Relaxed surfaces of Ti4NbIn3 (I4/mmm)

Miller indices refer to the conventional cell with roughly a = 4.6 Å, c = 14.0 Å. A slab's termination, or an adsorbate's site, needn't be the most stable one. Unless it was free, the lattice is the bulk crystal's, which may come from another functional.

A (114) slab (12 In, 4 Nb and 16 Ti atoms), relaxed in RPBE:
32
Lattice="6.608 0 0 3.304 9.6619 0 0 0 22.1347" pbc="T T F"
In 3.304 7.919 6.894
In 3.304 3.03 7.062
In 6.608 3.09 7.187
Nb 6.608 8.03 7.533
Ti 1.746 0.539 7.607
Ti 4.862 0.539 7.607
Ti 4.78 5.475 7.648
Ti 8.436 5.475 7.648
Ti 4.904 7.573 9.583
Ti 8.312 7.573 9.583
Ti 1.736 2.823 9.743
Ti 4.872 2.823 9.743
Nb 3.304 5.193 9.93
In 6.608 5.161 9.932
In 3.304 0.29 10.005
In 6.608 0.465 10.03
In 3.304 7.561 12.105
In 6.608 7.735 12.13
Nb 6.608 2.832 12.205
In 3.304 2.864 12.203
Ti 5.04 5.202 12.392
Ti 8.176 5.202 12.392
Ti 1.6 0.452 12.551
Ti 5.008 0.452 12.551
Ti 1.476 2.55 14.486
Ti 5.132 2.55 14.486
Ti 5.05 7.486 14.528
Ti 8.166 7.486 14.528
Nb 6.608 9.657 14.602
In 3.304 4.936 14.948
In 6.608 4.995 15.072
In 6.608 0.106 15.241

A (114) slab with F added as an adsorbate (1 F, 12 In, 4 Nb and 16 Ti atoms), relaxed in RPBE with the first 16 atoms held:
33
Lattice="6.608 0 0 3.304 9.6619 0 0 0 22.1347" pbc="T T F"
In 3.304 7.919 5.644
In 3.304 3.03 5.812
In 6.608 3.09 5.937
Nb 6.608 8.03 6.283
Ti 1.746 0.539 6.357
Ti 4.862 0.539 6.357
Ti 4.78 5.475 6.398
Ti 8.436 5.475 6.398
Ti 4.904 7.573 8.333
Ti 8.312 7.573 8.333
Ti 1.736 2.823 8.493
Ti 4.872 2.823 8.493
Nb 3.304 5.193 8.68
In 6.608 5.161 8.682
In 3.304 0.29 8.755
In 6.608 0.465 8.78
In 3.304 7.56 10.863
In 6.608 7.753 10.878
Nb 6.608 2.826 11.001
In 3.304 2.886 10.954
Ti 5.069 5.192 11.145
Ti 8.147 5.192 11.145
Ti 1.601 0.478 11.279
Ti 5.007 0.479 11.279
Nb 3.304 0.008 13.298
Ti 1.54 2.519 13.315
Ti 5.068 2.519 13.315
Ti 5.092 7.482 13.281
Ti 8.124 7.482 13.28
In 3.304 5.193 13.594
In 6.608 4.946 13.803
In 6.608 0.085 13.912
F 3.304 1.989 14.445

A (114) slab with F added as an adsorbate (1 F, 12 In, 4 Nb and 16 Ti atoms), relaxed in RPBE with the first 16 atoms held:
33
Lattice="6.608 0 0 3.304 9.6619 0 0 0 22.1347" pbc="T T F"
In 3.304 7.919 5.644
In 3.304 3.03 5.812
In 6.608 3.09 5.937
Nb 6.608 8.03 6.283
Ti 1.746 0.539 6.357
Ti 4.862 0.539 6.357
Ti 4.78 5.475 6.398
Ti 8.436 5.475 6.398
Ti 4.904 7.573 8.333
Ti 8.312 7.573 8.333
Ti 1.736 2.823 8.493
Ti 4.872 2.823 8.493
Nb 3.304 5.193 8.68
In 6.608 5.161 8.682
In 3.304 0.29 8.755
In 6.608 0.465 8.78
In 3.304 2.718 10.89
In 3.304 7.55 10.904
Nb 6.608 2.874 10.959
Ti 4.89 5.107 11.032
Ti 8.326 5.107 11.032
In 6.608 7.643 10.979
Ti 1.575 0.43 11.294
Ti 5.033 0.43 11.294
Nb 3.304 0.863 13.312
Ti 1.792 3.104 13.258
Ti 4.817 3.104 13.258
In 6.608 5.419 13.433
Ti 4.887 8.072 13.395
Ti 8.329 8.072 13.395
In 6.608 0.875 13.825
In 3.304 5.638 13.857
F 6.608 8.566 14.548
